Relaxed point defects in SeGa2O6 (P42/mnm)

Each is one defect in a periodic cell, named by the atoms that it adds and removes. Nearby atoms may have rearranged, and its site needn't be the most stable one. Unless it was free, the lattice is the bulk crystal's, which may come from another functional.

One interstitial Se atom (Ga20O60Se11, charge +4), loosely relaxed in r2SCAN+rVV10:
91
Lattice="4.4469 0 8.6894 4.4469 -8.8938 0 8.8938 4.4469 0" pbc="T T T"
Se 4.436 -8.848 0.001
Se 4.231 -4.489 0.002
O 5.535 -2.757 0.002
O 3.077 -1.477 0.004
Se 4.72 -1.12 0
O 10.041 1.34 0.001
O 9.824 -5.216 1.339
O 5.329 -5.059 1.282
O 7.972 -3.792 1.279
O 12.45 -3.619 1.346
O 9.747 -0.795 1.344
O 7.964 0.766 1.34
O 9.787 3.715 1.346
O 3.473 -3.646 1.351
Ga 6.43 -6.58 1.526
Ga 2.037 -2.279 1.491
Ga 6.872 -2.272 1.526
Ga 11.098 -2.207 1.485
O 5.405 -0.895 1.548
O 3.447 0.937 1.542
Ga 6.818 2.313 1.478
Ga 8.871 -4.473 2.928
Ga 4.425 -4.379 2.938
Ga 13.332 -4.412 2.917
Ga 8.877 -0.001 2.905
O 5.785 1.461 2.944
O 5.712 -7.421 3.037
O 7.454 -5.803 2.985
O 12.011 -5.83 3.018
O 5.846 -3.038 2.993
O 10.216 -3.03 2.977
O 3.061 -1.424 2.957
O 7.595 -1.426 3.037
O 11.997 -1.405 2.976
Ga 4.42 0.018 3.006
O 10.174 1.422 3.031
Se 11.082 -6.645 4.32
O 5.409 -5.305 4.349
O 9.838 -5.334 4.33
O 12.341 -3.551 4.334
Se 11.118 -2.233 4.317
O 9.89 -0.896 4.333
O 7.864 0.913 4.328
O 12.321 0.918 4.341
Se 11.099 2.242 4.341
O 9.877 3.566 4.343
O 7.86 -7.959 4.351
Se 6.633 -6.622 4.364
O 7.911 -3.522 4.354
Se 6.668 -2.211 4.363
O 5.439 -0.876 4.356
O 10.154 -7.429 5.647
O 12.039 -1.437 5.647
O 7.532 -5.826 5.707
O 11.904 -5.817 5.691
Ga 13.326 -4.476 5.746
O 10.297 -3.052 5.697
O 5.739 -3.026 5.665
O 14.648 -3.004 5.705
O 7.517 -1.423 5.74
Ga 8.884 0.018 5.678
O 10.244 1.46 5.726
O 12.023 3.062 5.652
Ga 8.878 -4.381 5.755
Ga 4.425 0.041 5.779
Ga 13.312 0.004 5.767
O 9.854 -0.899 7.14
O 7.894 0.934 7.136
Ga 10.876 -6.579 7.157
Ga 6.484 -2.276 7.206
Ga 11.32 -2.275 7.159
Ga 15.542 -2.204 7.199
Ga 11.267 2.319 7.192
O 8.002 -8.061 7.339
O 14.276 -5.21 7.334
O 7.924 -3.641 7.346
O 14.193 -0.79 7.338
O 5.339 -0.728 7.344
O 12.411 0.771 7.338
O 9.775 -5.062 7.406
O 12.42 -3.797 7.401
O 10.109 -7.491 8.687
O 12.215 -6.095 8.681
O 7.625 -5.825 8.688
Se 13.515 -4.369 8.684
O 14.568 -3.033 8.686
O 12.086 -1.361 8.686
Se 13.314 -0.008 8.684
Se 8.582 1.158 8.682
O 10.225 1.517 8.678
O 12.155 3.146 8.683

One interstitial Se atom (Ga20O60Se11, charge +5, atomic moments summing to 0.9 μB), loosely relaxed in r2SCAN+rVV10:
91
Lattice="4.4469 0 8.6894 4.4469 -8.8938 0 8.8938 4.4469 0" pbc="T T T"
O 3.104 -5.623 0.034
O 5.805 -3.237 0.004
O 10.25 -3.174 0.048
O 7.532 -1.271 0.007
O 7.517 3.173 0.023
O 5.868 -7.822 0.069
O 3 -1.056 0.06
O 12.5 -3.623 1.307
O 5.291 -0.809 1.277
O 9.678 -0.826 1.345
O 8.05 0.873 1.333
O 3.668 1.044 1.289
O 9.674 3.444 1.309
O 5.164 -5.34 1.366
O 9.703 -5.327 1.36
O 8.09 -3.632 1.374
O 3.739 -3.517 1.362
Ga 6.689 -2.285 1.439
Se 2.223 0.025 1.355
Ga 6.798 -6.119 1.51
Ga 11.108 -2.144 1.465
Ga 10.99 1.704 1.493
Ga 6.657 2.224 1.494
O 5.955 -7.75 2.528
O 2.946 -1.071 2.504
Ga 4.442 -4.441 2.948
Ga 9.01 -4.394 2.943
Ga 4.625 -0.053 2.927
Ga 8.788 -0.034 2.904
O 11.913 -5.816 3.006
Ga 13.154 -4.396 2.967
O 5.882 -3.146 2.99
O 10.382 -3.082 2.996
O 7.407 -1.361 2.99
O 11.92 -1.307 3
O 5.839 1.378 3.012
O 7.577 -5.768 3.118
O 10.187 1.311 3.062
O 7.99 -7.929 4.315
O 5.383 -5.533 4.311
Se 6.672 -2.284 4.346
O 9.751 -0.997 4.332
O 7.939 0.962 4.347
O 12.453 0.979 4.336
O 9.774 3.57 4.319
Se 11.115 -6.661 4.39
O 9.822 -5.416 4.385
O 8.029 -3.453 4.357
O 12.506 -3.365 4.377
Se 11.114 -2.168 4.359
O 5.271 -1.067 4.351
Se 6.815 -6.594 4.521
Se 11.02 2.207 4.46
O 11.964 -5.791 5.698
O 5.86 -3.167 5.675
O 10.355 -3.09 5.7
O 7.402 -1.362 5.721
O 11.899 -1.312 5.703
Ga 8.827 -0.046 5.726
O 5.86 1.355 5.744
O 10.239 1.358 5.74
O 7.548 -5.746 5.8
Ga 8.958 -4.385 5.804
Ga 13.382 -4.407 5.791
O 14.837 -3.077 5.761
Ga 4.447 -0.011 5.753
Ga 13.305 -0.006 5.768
O 11.898 3.138 5.784
Ga 11.191 -6.627 7.233
Ga 6.571 -2.275 7.219
Ga 11.175 -2.279 7.244
O 8.089 -7.935 7.325
O 12.606 -3.546 7.344
Ga 15.519 -2.136 7.332
O 5.157 -0.888 7.339
O 9.694 -0.945 7.29
O 14.085 -0.88 7.327
O 8.157 0.879 7.32
O 12.49 0.855 7.331
Ga 11.119 2.233 7.25
O 9.691 -5.352 7.373
O 14.184 -5.286 7.354
O 8.115 -3.502 7.366
O 12.056 -5.654 8.632
Se 17.567 -4.471 8.586
Se 9.105 0.028 8.555
O 14.611 1.22 8.625
Se 8.904 -4.424 8.671
Se 13.415 -4.405 8.687
Se 13.253 -0.035 8.667
O 10.256 1.284 8.686

One interstitial Se atom (Ga20O60Se11, charge +3, atomic moments summing to 0.9 μB), loosely relaxed in r2SCAN+rVV10:
91
Lattice="4.4469 0 8.6894 4.4469 -8.8938 0 8.8938 4.4469 0" pbc="T T T"
Se 4.441 -8.853 0.002
Se 4.24 -4.494 0.001
O 5.553 -2.748 0.003
O 3.08 -1.488 0.007
Se 4.736 -1.115 0
O 10.053 1.324 0.003
O 5.321 -5.103 1.309
O 7.983 -3.745 1.303
O 12.468 -3.609 1.349
O 9.73 -0.806 1.345
O 7.97 0.786 1.342
O 9.823 -5.213 1.359
O 3.475 -3.645 1.373
O 9.78 3.695 1.352
Ga 6.436 -6.597 1.536
Ga 2.052 -2.284 1.493
Ga 6.863 -2.248 1.537
Ga 11.099 -2.206 1.482
Ga 6.803 2.315 1.471
O 5.381 -0.923 1.607
O 3.466 0.968 1.601
Ga 8.862 -4.465 2.926
Ga 4.43 -4.386 2.937
Ga 13.334 -4.419 2.916
Ga 8.875 0.008 2.901
O 5.713 -7.43 3.048
O 7.444 -5.787 3
O 12.005 -5.824 3.008
O 5.858 -3.056 3.007
O 10.224 -3.033 2.975
O 3.051 -1.415 2.97
O 7.592 -1.414 3.048
O 11.99 -1.403 2.976
Ga 4.418 0.022 3.013
O 10.182 1.416 3.029
O 5.797 1.452 2.95
Se 11.083 -6.641 4.314
O 9.826 -5.342 4.32
O 12.351 -3.544 4.327
Se 11.118 -2.235 4.315
O 9.884 -0.901 4.32
O 7.878 0.928 4.319
O 12.334 0.927 4.34
Se 11.099 2.242 4.343
O 9.862 3.557 4.345
O 7.867 -7.953 4.363
Se 6.632 -6.62 4.367
O 5.398 -5.313 4.358
O 7.923 -3.514 4.363
Se 6.667 -2.214 4.367
O 5.425 -0.889 4.366
O 10.158 -7.44 5.635
O 12.037 -1.427 5.636
O 7.525 -5.823 5.708
O 11.893 -5.8 5.675
Ga 13.322 -4.468 5.747
O 10.305 -3.068 5.682
O 5.744 -3.032 5.673
O 14.655 -3.007 5.707
O 7.505 -1.413 5.733
Ga 8.884 0.014 5.671
O 10.253 1.451 5.715
O 12.015 3.07 5.655
Ga 8.887 -4.391 5.758
Ga 4.427 0.035 5.784
Ga 13.31 0.011 5.768
Ga 10.888 -6.603 7.145
Ga 11.309 -2.258 7.145
O 9.834 -0.93 7.082
O 7.921 0.963 7.078
Ga 6.499 -2.279 7.211
Ga 15.544 -2.203 7.202
Ga 11.253 2.322 7.192
O 8.018 -8.051 7.339
O 14.273 -5.211 7.312
O 7.925 -3.642 7.323
O 14.176 -0.8 7.335
O 5.331 -0.748 7.342
O 12.418 0.79 7.333
O 9.766 -5.112 7.378
O 12.428 -3.754 7.377
O 10.134 -7.528 8.688
O 12.196 -6.105 8.68
O 7.603 -5.812 8.687
Se 13.509 -4.363 8.684
O 14.593 -3.044 8.686
O 12.062 -1.327 8.684
Se 13.31 -0.004 8.682
Se 8.565 1.153 8.684
O 10.221 1.527 8.676
O 12.143 3.161 8.681

O in place of one Ga atom (Ga19O61Se10, charge +1, atomic moments summing to 1.8 μB), loosely relaxed in r2SCAN+rVV10:
90
Lattice="4.4469 0 8.6894 4.4469 -8.8938 0 8.8938 4.4469 0" pbc="T T T"
O 7.605 -5.715 0.038
Se 4.445 -4.435 0.015
O 3.162 -1.273 0.015
Se 0.044 -0.019 0.007
Se 4.455 -0.008 0.009
O 5.744 1.267 0.001
O 10.179 1.276 0.006
O 7.594 3.191 0.001
O 12.555 -3.429 1.204
O 8.068 -3.582 1.344
O 8.034 0.871 1.335
O 9.691 3.629 1.317
O 5.269 -5.299 1.36
O 9.737 -5.262 1.365
O 3.606 -3.594 1.353
Ga 6.675 -2.214 1.434
Ga 11.058 -2.197 1.424
O 5.298 -0.836 1.362
O 9.692 -0.83 1.366
O 3.638 0.848 1.367
Ga 6.645 2.253 1.395
Ga 6.631 -6.721 1.482
Ga 2.175 -2.169 1.454
Ga 4.452 -4.44 2.904
Ga 8.854 -4.449 2.906
Ga 4.441 -0.015 2.91
Ga 8.831 0.073 2.891
O 7.531 -5.826 2.987
O 11.957 -5.757 3.033
O 5.839 -3.049 2.993
O 10.231 -3.041 2.993
O 3.101 -1.431 3.001
O 7.513 -1.368 2.992
O 11.922 -1.402 3.005
O 10.299 1.349 2.991
O 5.89 1.444 3.003
O 5.842 -7.521 3.055
O 12.655 -4.353 3.168
O 8.001 -7.954 4.347
Se 6.673 -6.688 4.318
O 5.394 -5.38 4.338
O 12.378 -3.69 4.306
O 7.952 -3.499 4.348
Se 6.673 -2.211 4.345
Se 10.964 -2.112 4.324
O 5.411 -0.908 4.339
O 9.769 -0.882 4.345
Se 11.074 -6.666 4.428
O 9.837 -5.365 4.372
O 12.409 0.897 4.35
O 7.948 0.993 4.363
Se 11.137 2.193 4.358
O 9.925 3.408 4.368
O 11.976 -1.459 5.639
O 7.498 -5.847 5.69
O 11.96 -5.813 5.722
O 5.84 -3.05 5.695
O 14.722 -3.072 5.688
O 10.252 -3.048 5.67
O 7.514 -1.372 5.699
O 10.321 1.319 5.724
O 5.83 1.393 5.741
O 12.008 3.012 5.717
Ga 13.501 -4.563 5.763
Ga 8.851 -4.446 5.793
Ga 4.447 -0.024 5.783
Ga 8.86 0.042 5.819
Ga 13.372 -0.013 5.774
Ga 11.132 -2.253 7.243
Ga 15.579 -2.251 7.245
O 8.089 -8.059 7.322
Ga 11.133 -6.63 7.299
O 9.713 -5.283 7.343
O 8.056 -3.595 7.346
O 12.529 -3.639 7.289
Ga 6.677 -2.216 7.26
O 5.294 -0.851 7.317
O 9.724 -0.855 7.336
O 14.184 -0.852 7.333
O 12.521 0.827 7.326
Ga 11.144 2.191 7.257
O 14.197 -5.329 7.368
O 8.062 0.861 7.362
O 10.223 -7.619 8.682
O 7.581 -5.711 8.687
Se 13.329 -4.444 8.683
O 10.195 -3.174 8.688
O 14.62 -3.167 8.678
O 12.052 -1.28 8.671
Se 13.342 -0.001 8.681

O in place of one Ga atom (Ga19O61Se10, charge -1), loosely relaxed in r2SCAN+rVV10:
90
Lattice="4.4469 0 8.6894 4.4469 -8.8938 0 8.8938 4.4469 0" pbc="T T T"
O 7.611 -5.718 0.039
Se 4.422 -4.425 0.008
O 5.746 -3.167 0.002
O 3.182 -1.271 0.011
Se 4.462 -0.001 0.012
O 5.748 1.272 0.013
Se 4.47 -8.883 0.054
O 12.532 -3.471 1.162
O 8.06 -3.59 1.344
O 8.047 0.846 1.342
O 9.709 3.618 1.307
O 5.253 -5.29 1.353
O 9.747 -5.256 1.365
O 3.605 -3.575 1.353
Ga 6.677 -2.214 1.434
Ga 11.135 -2.25 1.401
O 9.719 -0.857 1.356
O 5.307 -0.831 1.369
O 3.638 0.847 1.367
Ga 6.675 2.263 1.41
Ga 6.601 -6.736 1.482
Ga 2.153 -2.143 1.454
Ga 8.859 -4.452 2.903
Ga 4.438 -4.438 2.905
Ga 4.428 -0.013 2.919
Ga 8.87 0.056 2.887
O 7.54 -5.824 2.973
O 5.83 -3.035 2.992
O 10.208 -3.022 2.987
O 3.114 -1.443 2.998
O 7.529 -1.378 2.992
O 11.934 -1.419 3.002
O 10.31 1.342 2.984
O 5.874 1.43 2.998
O 5.833 -7.505 3.054
O 11.986 -5.81 3.08
O 12.504 -4.275 3.201
Se 6.663 -6.688 4.302
O 5.397 -5.353 4.34
O 7.937 -3.508 4.343
Se 6.673 -2.206 4.347
Se 10.976 -2.138 4.33
O 5.427 -0.898 4.344
O 9.792 -0.882 4.347
O 7.996 -7.961 4.352
Se 11.082 -6.678 4.419
O 9.853 -5.35 4.368
O 12.35 -3.644 4.384
O 12.4 0.889 4.35
O 7.944 0.957 4.36
Se 11.12 2.211 4.361
O 9.923 3.409 4.363
O 7.501 -5.842 5.68
O 11.967 -5.828 5.722
Ga 13.52 -4.577 5.744
O 14.716 -3.06 5.683
O 5.834 -3.037 5.698
O 10.21 -3.024 5.691
O 11.97 -1.456 5.654
O 7.53 -1.378 5.7
O 10.323 1.315 5.739
O 5.827 1.396 5.735
O 12.026 2.991 5.723
Ga 8.847 -4.446 5.79
Ga 4.433 -0.026 5.8
Ga 8.876 0.04 5.818
Ga 13.363 -0.012 5.768
Ga 11.132 -2.258 7.248
Ga 15.597 -2.257 7.236
O 8.079 -8.055 7.297
Ga 11.129 -6.633 7.299
O 9.714 -5.269 7.339
O 12.515 -3.653 7.282
O 8.063 -3.562 7.332
Ga 6.661 -2.191 7.267
O 14.18 -0.867 7.318
O 5.293 -0.837 7.324
O 9.742 -0.846 7.342
O 12.52 0.806 7.331
Ga 11.158 2.192 7.263
O 14.195 -5.332 7.362
O 8.077 0.865 7.356
O 10.25 -7.61 8.67
O 7.555 -5.652 8.659
Se 13.33 -4.446 8.676
O 14.597 -3.16 8.661
O 12.064 -1.296 8.675
Se 13.364 -0.016 8.679
O 14.638 1.257 8.687
O 12.038 3.159 8.683

O in place of one Ga atom (Ga19O61Se10, charge -2, atomic moments summing to 0.9 μB), loosely relaxed in r2SCAN+rVV10:
90
Lattice="4.4469 0 8.6894 4.4469 -8.8938 0 8.8938 4.4469 0" pbc="T T T"
O 7.593 -5.712 0.012
Se 4.42 -4.435 0.003
O 5.757 -3.188 0.002
O 3.163 -1.27 0.003
Se 4.456 -0.004 0.011
O 10.209 1.234 0.003
O 5.755 1.255 0.023
Se 13.354 -4.45 0.052
O 12.505 -3.514 1.148
O 9.728 -5.275 1.346
O 3.617 -3.569 1.345
O 8.066 -3.589 1.347
O 8.062 0.831 1.327
O 9.704 3.61 1.304
O 5.246 -5.303 1.35
Ga 11.149 -2.267 1.419
Ga 6.673 -2.222 1.438
O 5.279 -0.864 1.36
O 9.716 -0.879 1.357
O 3.625 0.839 1.353
Ga 6.622 -6.716 1.453
Ga 2.15 -2.144 1.453
Ga 6.69 2.255 1.454
Ga 8.897 -4.45 2.902
Ga 4.435 -4.438 2.903
Ga 4.421 -0.018 2.918
Ga 8.864 0.063 2.887
O 5.896 -7.51 3.029
O 11.937 -5.92 3.028
O 7.532 -5.793 2.974
O 5.842 -3.067 2.991
O 10.246 -3.028 3
O 3.107 -1.434 2.993
O 7.513 -1.383 2.988
O 11.9 -1.348 2.995
O 5.796 1.337 2.985
O 10.325 1.33 2.986
O 12.713 -3.902 3.336
Se 6.68 -6.688 4.304
O 5.359 -5.393 4.341
O 7.956 -3.496 4.341
O 9.752 -0.896 4.345
Se 6.663 2.208 4.318
O 7.992 -7.958 4.36
O 9.828 -5.365 4.354
Se 6.674 -2.221 4.35
Se 10.983 -2.095 4.359
O 5.405 -0.951 4.351
O 7.948 0.904 4.364
O 12.425 0.923 4.352
Se 11.124 2.214 4.366
O 9.917 3.402 4.353
O 12.375 -3.424 4.522
O 7.485 -5.825 5.683
O 11.969 -5.826 5.679
Ga 13.494 -4.601 5.737
O 5.851 -3.077 5.701
O 14.73 -3.087 5.677
O 10.209 -3.011 5.715
O 7.516 -1.39 5.709
O 11.886 -1.322 5.72
O 10.33 1.308 5.743
O 5.847 1.392 5.695
O 12.018 3.004 5.73
Ga 8.872 -4.452 5.778
Ga 4.457 -0.015 5.793
Ga 8.867 0.039 5.819
Ga 13.356 -0.015 5.776
Ga 11.121 -6.644 7.247
Ga 15.596 -2.274 7.233
O 8.086 -8.056 7.282
O 9.707 -5.283 7.332
O 8.068 -3.572 7.33
O 12.521 -3.642 7.285
Ga 11.127 -2.253 7.258
Ga 6.655 -2.21 7.268
O 5.287 -0.854 7.317
O 9.718 -0.856 7.35
O 14.175 -0.886 7.322
O 12.541 0.819 7.345
Ga 11.155 2.187 7.273
O 14.184 -5.341 7.358
O 8.078 0.872 7.353
O 10.243 -7.61 8.655
O 7.553 -5.662 8.661
Se 13.327 -4.448 8.673
O 14.603 -3.172 8.662
O 12.05 -1.295 8.68
Se 13.368 -0.03 8.684
O 12.031 3.148 8.68

O in place of one Se atom (Ga20O61Se9, charge -2), loosely relaxed in r2SCAN+rVV10:
90
Lattice="4.4469 0 8.6894 4.4469 -8.8938 0 8.8938 4.4469 0" pbc="T T T"
Se 4.448 -0.005 0.005
O 5.78 1.301 0.007
O 8.542 4.106 0
O 3.59 -3.571 1.342
Ga 6.631 -6.703 1.385
O 9.792 -5.257 1.361
O 5.279 -5.225 1.354
O 8.085 -3.579 1.362
Ga 2.191 -2.191 1.426
Ga 6.685 -2.229 1.428
Ga 11.148 -2.244 1.427
O 9.729 -0.851 1.354
O 5.31 -0.84 1.356
O 8.064 0.847 1.358
O 3.681 0.852 1.365
O 12.371 -3.627 1.482
Ga 6.631 2.183 1.502
O 9.705 3.472 1.487
Ga 13.345 -4.441 2.824
Ga 8.9 -4.457 2.899
Ga 4.429 -4.426 2.894
Ga 4.448 -0.016 2.933
Ga 8.899 -0.007 2.915
O 5.835 -7.507 2.985
O 11.933 -5.861 3.028
O 7.506 -5.836 2.953
O 5.838 -3.056 2.978
O 10.237 -3.028 3.011
O 3.08 -1.404 2.995
O 7.506 -1.377 2.986
O 11.931 -1.357 2.997
O 10.312 1.332 3.005
O 5.819 1.359 3.027
O 7.95 -7.958 4.344
Se 6.668 -6.673 4.315
O 5.379 -5.378 4.308
O 7.958 -3.505 4.321
O 12.381 -3.513 4.335
Se 6.666 -2.226 4.339
Se 11.113 -2.227 4.336
O 12.417 0.934 4.346
Se 11.112 2.215 4.329
O 9.821 3.489 4.334
Se 11.113 -6.676 4.379
O 9.821 -5.384 4.356
O 5.387 -0.953 4.352
O 9.824 -0.942 4.356
O 7.957 0.928 4.357
O 7.484 -5.801 5.667
O 11.949 -5.836 5.73
O 5.865 -3.109 5.667
O 10.274 -3.053 5.697
O 14.685 -3.026 5.652
O 7.527 -1.405 5.685
O 11.95 -1.381 5.693
O 5.837 1.383 5.7
O 10.273 1.352 5.675
O 11.935 3.028 5.672
Ga 8.869 -4.423 5.777
Ga 13.341 -4.449 5.753
Ga 8.89 -0.019 5.788
Ga 13.353 -0.017 5.762
Ga 4.443 0.001 5.86
O 7.925 -8.069 7.198
Ga 6.63 -2.193 7.249
Ga 11.127 -2.235 7.249
Ga 15.592 -2.247 7.232
O 5.258 -0.974 7.197
Ga 11.078 2.181 7.201
Ga 11.078 -6.693 7.303
O 14.235 -5.258 7.31
O 9.727 -5.217 7.32
O 8.038 -3.569 7.334
O 12.53 -3.58 7.305
O 9.763 -0.839 7.342
O 14.178 -0.849 7.323
O 12.512 0.845 7.326
O 8.13 0.86 7.334
O 10.288 -7.501 8.685
O 7.598 -5.702 8.676
O 12.135 -5.663 8.685
Se 8.879 -4.43 8.684
Se 13.368 -4.426 8.675
O 10.183 -3.14 8.685
O 14.602 -3.131 8.679
O 7.622 -1.268 8.684
O 12.064 -1.275 8.683
Se 13.355 -0.003 8.684
O 14.634 1.245 8.685
O 12.053 3.145 8.688

O in place of one Se atom (Ga20O61Se9, charge -1, atomic moments summing to 0.8 μB), loosely relaxed in r2SCAN+rVV10:
90
Lattice="4.4469 0 8.6894 4.4469 -8.8938 0 8.8938 4.4469 0" pbc="T T T"
Se 4.431 -0.025 0.004
O 5.736 1.296 0.001
O 5.272 -5.283 1.338
O 3.608 0.833 1.347
Ga 6.703 -6.625 1.442
O 9.773 -5.267 1.351
O 3.613 -3.584 1.352
O 8.076 -3.595 1.351
Ga 2.191 -2.217 1.432
Ga 6.676 -2.226 1.431
Ga 11.144 -2.238 1.432
O 9.714 -0.86 1.352
O 5.291 -0.828 1.36
O 8.056 0.842 1.352
O 12.46 -3.541 1.464
Ga 6.615 2.161 1.49
O 9.765 3.522 1.484
Ga 13.341 -4.436 2.826
Ga 4.433 -4.438 2.903
Ga 8.913 -4.434 2.904
Ga 4.422 -0.022 2.938
Ga 8.898 -0.014 2.911
O 5.857 -7.491 2.981
O 11.93 -5.858 2.998
O 7.532 -5.813 2.984
O 5.834 -3.066 2.974
O 10.252 -3.033 3.006
O 3.073 -1.411 2.997
O 7.497 -1.379 2.984
O 11.928 -1.351 3.001
O 10.305 1.333 3.006
O 5.802 1.358 3.018
Se 6.673 -6.669 4.333
O 5.381 -5.381 4.316
O 9.833 -5.38 4.349
O 7.964 -3.498 4.326
O 12.393 -3.504 4.328
Se 6.661 -2.229 4.338
Se 11.116 -2.226 4.341
O 7.95 0.929 4.342
Se 11.105 2.215 4.336
O 9.824 3.498 4.325
O 7.953 -7.953 4.353
Se 11.113 -6.674 4.356
O 5.378 -0.956 4.354
O 9.818 -0.951 4.357
O 12.408 0.937 4.352
O 7.486 -5.796 5.674
O 11.976 -5.815 5.692
Ga 13.358 -4.431 5.746
O 5.863 -3.114 5.67
O 10.281 -3.066 5.703
O 14.693 -3.026 5.666
O 7.515 -1.407 5.686
O 11.949 -1.383 5.698
O 5.854 1.401 5.703
O 10.249 1.353 5.679
O 11.924 3.037 5.689
Ga 8.881 -4.435 5.772
Ga 8.867 -0.022 5.777
Ga 13.348 -0.015 5.767
Ga 4.445 -0.002 5.859
O 8.008 -7.988 7.208
Ga 11.15 -6.618 7.242
Ga 6.633 -2.224 7.248
Ga 11.121 -2.232 7.249
Ga 15.586 -2.241 7.239
O 5.312 -0.932 7.207
Ga 11.061 2.164 7.2
O 9.72 -5.278 7.338
O 14.216 -5.266 7.319
O 8.062 -3.582 7.328
O 12.523 -3.597 7.316
O 14.164 -0.857 7.326
O 9.74 -0.829 7.336
O 8.053 0.836 7.348
O 12.504 0.845 7.331
O 10.288 -7.533 8.684
O 7.583 -5.682 8.679
O 12.115 -5.687 8.684
Se 8.874 -4.435 8.685
Se 13.37 -4.423 8.676
O 10.184 -3.159 8.686
O 14.62 -3.146 8.682
O 7.627 -1.297 8.686
O 12.044 -1.278 8.684
Se 13.345 -0.011 8.683
O 14.635 1.24 8.688
O 12.032 3.131 8.688
O 12.982 4.071 8.687

O in place of one Se atom (Ga20O61Se9, charge -3, atomic moments summing to 0.9 μB), loosely relaxed in r2SCAN+rVV10:
90
Lattice="4.4469 0 8.6894 4.4469 -8.8938 0 8.8938 4.4469 0" pbc="T T T"
Se 4.452 -0.001 0.009
Se 8.916 -0.009 0.005
O 10.202 1.223 0.006
O 5.775 1.288 0.009
O 7.573 3.096 0.015
O 8.52 4.106 0.011
O 5.274 -5.22 1.344
O 3.602 -3.56 1.35
Ga 6.627 -6.71 1.374
O 9.773 -5.264 1.359
O 12.37 -3.698 1.438
O 8.074 -3.581 1.363
Ga 11.174 -2.291 1.41
Ga 6.683 -2.225 1.432
O 9.736 -0.875 1.357
O 5.308 -0.843 1.363
O 8.069 0.825 1.371
O 3.681 0.855 1.37
Ga 2.212 -2.199 1.455
Ga 6.653 2.193 1.494
O 9.823 3.466 1.581
Ga 13.373 -4.467 2.8
O 7.493 -5.819 2.933
Ga 8.892 -4.46 2.897
Ga 4.424 -4.424 2.893
Ga 4.445 -0.016 2.941
Ga 8.92 -0.015 2.918
O 5.815 -7.483 2.975
O 11.941 -5.861 3.032
O 5.831 -3.042 2.983
O 10.239 -3.04 3
O 3.131 -1.442 3.039
O 7.503 -1.363 2.989
O 11.936 -1.377 2.985
O 10.348 1.295 3.042
O 5.827 1.357 3.02
O 7.937 -7.94 4.32
Se 6.657 -6.659 4.298
O 5.368 -5.355 4.29
O 7.967 -3.479 4.316
O 12.373 -3.535 4.313
Se 6.662 -2.209 4.346
Se 11.12 -2.245 4.33
O 9.811 -5.389 4.352
O 9.828 -0.961 4.36
O 5.395 -0.936 4.371
O 7.978 0.928 4.357
O 12.422 0.917 4.365
Se 6.674 2.218 4.374
Se 11.121 2.209 4.354
O 9.834 3.48 4.353
O 7.442 -5.747 5.624
O 14.638 -2.988 5.617
O 11.948 -5.832 5.727
Ga 13.344 -4.446 5.745
O 5.872 -3.103 5.674
O 10.278 -3.068 5.694
O 7.525 -1.395 5.696
O 11.961 -1.398 5.687
O 10.288 1.343 5.704
O 5.85 1.377 5.686
O 11.95 3.028 5.684
Ga 8.856 -4.42 5.771
Ga 8.898 -0.017 5.792
Ga 13.358 -0.016 5.765
Ga 4.42 0.03 5.89
O 7.924 -7.937 7.101
Ga 11.126 -2.236 7.244
Ga 15.572 -2.229 7.201
O 5.198 -0.968 7.239
Ga 11.102 2.209 7.221
Ga 11.064 -6.699 7.298
O 14.217 -5.258 7.305
O 9.717 -5.218 7.311
O 8.03 -3.555 7.331
O 12.521 -3.584 7.298
Ga 6.595 -2.156 7.266
O 14.173 -0.859 7.319
O 9.768 -0.839 7.339
O 12.516 0.83 7.335
O 8.128 0.86 7.334
O 10.28 -7.511 8.681
O 7.583 -5.68 8.682
O 12.118 -5.668 8.677
Se 8.869 -4.427 8.674
Se 13.359 -4.428 8.673
O 10.182 -3.139 8.683
O 14.585 -3.131 8.669
O 7.64 -1.272 8.684
O 12.063 -1.282 8.683
